Relaxed point defects in ReB3 (R-3m)

Each is one defect in a periodic cell, named by the atoms that it adds and removes. Nearby atoms may have rearranged, and its site needn't be the most stable one. Unless it was free, the lattice is the bulk crystal's, which may come from another functional.

One interstitial H atom (B12HRe4), relaxed in r2SCAN with the lattice free:
17
Lattice="-2.6142 4.4733 -0.0863 2.6086 4.4701 0.0781 -0.2119 14.9109 -6.4158" pbc="T T T"
B -0.992 19.266 -6.424
Re -0.161 11.849 -4.975
Re -0.167 14.821 -4.845
B -1.921 11.838 -3.383
B -1.06 13.313 -3.358
B -1.076 10.402 -3.33
B 0.655 10.375 -3.322
B 1.523 11.833 -3.305
B 0.63 13.334 -3.285
Re -0.297 8.856 -2.073
Re 0.047 11.785 -1.427
H -1.089 5.143 -1.008
B -1.665 5.878 -0.078
B -0.772 7.373 -0.148
B 0.893 7.369 -0.081
B 0.961 4.361 -0.037
B 1.805 5.828 -0.033
